Relaxed structures from a DFT study of the gas-phase protolysis Pt(CH2CHCH2)2 + HCl → Pt(CH2CHCH2)Cl + CH3CHCH2

They can include metastable forms and fragments. Learned potentials proposed many of the starting structures.

The products' complex (6 C, 1 Cl, 11 H and 1 Pt atoms, singlet), relaxed in ωB97X-D3(BJ):
19
pbc="F F F"
Pt 0.278 -0.306 -0.609
C -0.149 1.839 -0.641
H -0.701 2.029 -1.566
H 0.81 2.352 -0.519
C -0.802 1.306 0.463
H -0.311 1.394 1.439
C -2.271 0.981 0.499
H -2.672 0.849 -0.514
H -2.813 1.8 1.003
C 1.863 -0.422 0.799
H 1.778 0.057 1.78
H 2.761 -0.15 0.231
C 1.284 -1.714 0.625
H 0.675 -2.153 1.423
C 1.2 -2.221 -0.701
H 0.583 -3.099 -0.906
H 2.034 -2.06 -1.395
Cl -1.089 -0.541 -2.479
H -2.457 0.058 1.07
